Relaxed surfaces of Lu2MnMo2O12 (Pbcn)

Miller indices refer to the conventional cell with roughly a = 13.7 Å, b = 9.7 Å, c = 9.8 Å. A slab's termination, or an adsorbate's site, needn't be the most stable one. Unless it was free, the lattice is the bulk crystal's, which may come from another functional.

A (100) slab with OH added as an adsorbate (1 H, 8 Lu, 4 Mn, 8 Mo and 49 O atoms, net moment 3 μB), relaxed in r2SCAN with the first 34 atoms held:
70
Lattice="0 9.7417 0 -9.7664 0 0 0 0 28.7396" pbc="T T F"
O -5.265 1.567 6.316
O -0.382 8.175 6.316
O -7.859 1.386 7.482
O -2.976 8.356 7.482
Mo -6.126 0.931 7.621
Mo -1.243 8.811 7.621
O -1.063 0.86 7.661
O -5.947 8.882 7.661
Lu -9.519 2.354 8.369
Lu -4.636 7.387 8.369
O -8.168 4.102 8.528
O -3.285 5.64 8.528
O -1.315 3.857 8.589
O -6.198 5.884 8.589
O -5.474 1.601 9.148
O -0.591 8.14 9.148
Mn -2.398 4.677 9.497
Mn -7.281 5.064 9.497
O -3.409 3.651 10.264
O -8.292 6.09 10.264
O -9.282 1.745 10.364
O -4.399 7.997 10.364
O -6.467 4.172 10.603
O -1.584 5.57 10.603
Lu -5.093 2.496 11.054
Lu -0.21 7.246 11.054
O -3.826 0.772 11.623
O -8.71 8.97 11.623
Mo -8.557 0.973 11.794
Mo -3.674 8.769 11.794
O -6.859 1.432 11.892
O -1.976 8.309 11.892
O -9.424 1.502 13.223
O -4.54 8.24 13.223
O -4.52 3.258 13.057
O -9.511 6.445 13.053
O -1.954 3.491 14.39
Mo -3.676 3.862 14.47
O -7.009 6.507 14.507
O -3.921 5.599 14.558
Mo -8.715 6.008 14.562
O -8.806 4.244 14.775
Lu -0.159 2.447 15.164
Lu -5.123 7.339 15.161
O -1.665 0.764 15.47
O -3.215 8.393 15.695
O -6.175 9.226 15.712
O -8.195 1.192 15.872
O -4.359 3.118 15.936
O -9.514 6.816 15.884
Mn -2.401 9.515 16.515
Mn -7.22 0.218 16.726
O -5.29 6.556 17.119
O -0.522 2.957 17.177
O -3.451 0.608 17.42
O -8.04 8.844 17.517
O -1.338 8.798 17.468
O -6.35 1.107 17.784
Lu -4.606 2.459 17.924
O -7.902 5.962 18.247
Lu -9.63 7.23 18.183
O -1.176 5.532 18.39
Mo -6.151 5.809 18.514
Mo -1.185 3.765 18.642
O -5.741 4.056 18.618
O -2.87 3.156 18.869
O -5.709 6.606 19.934
O -0.24 3.367 19.981
O -9.629 8.086 19.967
H -9.548 8.604 20.764

A (100) slab (8 Lu, 4 Mn, 8 Mo and 48 O atoms, net moment 4 μB), relaxed in r2SCAN with the first 34 atoms held:
68
Lattice="0 9.7417 0 -9.7664 0 0 0 0 28.7396" pbc="T T F"
O -5.265 1.567 6.316
O -0.382 8.175 6.316
O -7.859 1.386 7.482
O -2.976 8.356 7.482
Mo -6.126 0.931 7.621
Mo -1.243 8.811 7.621
O -1.063 0.86 7.661
O -5.947 8.882 7.661
Lu -9.519 2.354 8.369
Lu -4.636 7.387 8.369
O -8.168 4.102 8.528
O -3.285 5.64 8.528
O -1.315 3.857 8.589
O -6.198 5.884 8.589
O -5.474 1.601 9.148
O -0.591 8.14 9.148
Mn -2.398 4.677 9.497
Mn -7.281 5.064 9.497
O -3.409 3.651 10.264
O -8.292 6.09 10.264
O -9.282 1.745 10.364
O -4.399 7.997 10.364
O -6.467 4.172 10.603
O -1.584 5.57 10.603
Lu -5.093 2.496 11.054
Lu -0.21 7.246 11.054
O -3.826 0.772 11.623
O -8.71 8.97 11.623
Mo -8.557 0.973 11.794
Mo -3.674 8.769 11.794
O -6.859 1.432 11.892
O -1.976 8.309 11.892
O -9.424 1.502 13.223
O -4.54 8.24 13.223
O -4.526 3.369 13.01
O -9.417 6.381 13.017
O -1.971 3.426 14.365
Mo -3.668 3.89 14.448
O -6.863 6.32 14.377
Mo -8.561 5.856 14.455
O -8.706 4.111 14.622
O -3.823 5.635 14.622
Lu -0.18 2.376 15.192
Lu -5.082 7.371 15.191
O -1.499 0.67 15.688
O -6.434 9.039 15.69
O -8.204 1.289 15.947
O -4.412 3.114 15.868
O -9.306 6.62 15.879
O -3.347 8.512 15.914
Mn -2.382 9.529 16.745
Mn -7.274 0.217 16.759
O -0.616 3.242 17.097
O -5.396 6.485 17.114
O -3.258 0.806 17.658
O -6.201 0.989 17.728
O -1.411 8.648 17.716
O -8.255 9.027 17.67
Lu -4.659 2.519 17.866
Lu -9.518 7.232 17.878
Mo -1.265 3.922 18.623
O -5.973 4.019 18.552
O -1.024 5.705 18.595
Mo -6.096 5.814 18.619
O -3.012 3.519 18.746
O -7.817 6.317 18.736
O -0.435 3.253 19.931
O -5.241 6.403 19.948

A (100) slab (8 Lu, 4 Mn, 8 Mo and 48 O atoms, net moment 4 μB), relaxed in HSE06+D4 with the first 34 atoms held:
68
Lattice="0 9.7417 0 -9.7664 0 0 0 0 28.7396" pbc="T T F"
O -5.265 1.567 6.316
O -0.382 8.175 6.316
O -7.859 1.386 7.482
O -2.976 8.356 7.482
Mo -6.126 0.931 7.621
Mo -1.243 8.811 7.621
O -1.063 0.86 7.661
O -5.947 8.882 7.661
Lu -9.519 2.354 8.369
Lu -4.636 7.387 8.369
O -8.168 4.102 8.528
O -3.285 5.64 8.528
O -1.315 3.857 8.589
O -6.198 5.884 8.589
O -5.474 1.601 9.148
O -0.591 8.14 9.148
Mn -2.398 4.677 9.497
Mn -7.281 5.064 9.497
O -3.409 3.651 10.264
O -8.292 6.09 10.264
O -9.282 1.745 10.364
O -4.399 7.997 10.364
O -6.467 4.172 10.603
O -1.584 5.57 10.603
Lu -5.093 2.496 11.054
Lu -0.21 7.246 11.054
O -3.826 0.772 11.623
O -8.71 8.97 11.623
Mo -8.557 0.973 11.794
Mo -3.674 8.769 11.794
O -6.859 1.432 11.892
O -1.976 8.309 11.892
O -9.424 1.502 13.223
O -4.54 8.24 13.223
O -4.519 3.38 13.005
O -9.405 6.362 13.009
O -1.992 3.439 14.368
Mo -3.679 3.893 14.437
Mo -8.564 5.848 14.44
O -6.88 6.311 14.377
O -8.71 4.117 14.618
O -3.835 5.622 14.618
Lu -0.2 2.382 15.186
Lu -5.088 7.362 15.188
O -1.539 0.67 15.644
O -6.457 9.056 15.656
O -4.429 3.116 15.833
O -9.32 6.613 15.839
O -8.212 1.277 15.94
O -3.341 8.5 15.902
Mn -7.287 0.209 16.723
Mn -2.397 9.535 16.703
O -0.62 3.236 17.101
O -5.425 6.497 17.115
O -3.283 0.796 17.6
O -8.245 9.016 17.622
O -6.231 0.973 17.686
O -1.414 8.685 17.67
Lu -4.682 2.517 17.833
Lu -9.558 7.227 17.839
O -5.999 4.031 18.501
O -1.067 5.695 18.541
Mo -1.289 3.923 18.596
Mo -6.137 5.811 18.59
O -3.022 3.51 18.696
O -7.85 6.301 18.682
O -0.475 3.283 19.912
O -5.309 6.389 19.925
